Relaxed point defects in SrBaO2 (R-3m)

Each is one defect in a periodic cell, named by the atoms that it adds and removes. Nearby atoms may have rearranged, and its site needn't be the most stable one. Unless it was free, the lattice is the bulk crystal's, which may come from another functional.

One Sr vacancy (Ba12O24Sr11, charge -1, atomic moments summing to 0.9 μB), loosely relaxed in r2SCAN:
47
Lattice="-7.5523 2.1802 -6.2079 -1.8881 -7.6306 -6.2079 -9.4404 1.0901 6.2079" pbc="T T T"
Ba -9.453 -3.298 -9.391
O -5.654 -5.468 -7.67
O -9.423 -5.441 -7.685
O -11.337 -2.195 -7.651
O -7.566 -2.169 -7.669
Sr -15.112 -4.373 -6.178
Sr -11.316 -4.368 -6.214
Sr -7.58 -4.381 -6.205
Sr -3.749 -4.401 -6.204
Sr -13.218 -1.089 -6.205
Sr -9.415 -1.082 -6.246
O -11.274 0.031 -4.858
O -7.59 -6.524 -4.758
O -13.187 -3.274 -4.767
O -9.444 -3.314 -4.766
O -5.69 -3.283 -4.826
O -3.995 -6.415 -4.632
O -16.768 -3.144 -4.6
O -7.549 -0.257 -4.631
Ba -3.835 -2.222 -3.171
Ba -11.281 -2.104 -3.155
Ba -13.13 1.083 -3.155
Ba -9.36 1.133 -3.227
Ba -5.694 1.095 -3.18
Ba -5.732 -5.445 -3.066
Ba -7.589 -2.249 -3.062
Ba -15.028 -2.135 -3.051
Ba -13.179 -5.466 -3.031
Ba -9.515 -5.49 -2.988
O -11.327 -4.098 -1.586
O -2.106 -1.212 -1.608
O -14.874 2.052 -1.588
O -11.281 2.169 -1.452
O -7.593 -4.391 -1.364
O -13.187 -1.078 -1.39
O -5.679 -1.094 -1.449
O -9.426 -1.04 -1.446
Sr -9.451 -3.279 0.023
Sr -15.126 0.042 -0.005
Sr -11.297 0.022 -0.008
Sr -7.545 0.013 -0.005
Sr -3.761 0.018 -0.037
O -11.3 -2.193 1.45
O -7.545 -2.154 1.44
O -13.219 1.113 1.453
O -9.447 1.081 1.464
Ba -9.434 -1.053 3.185
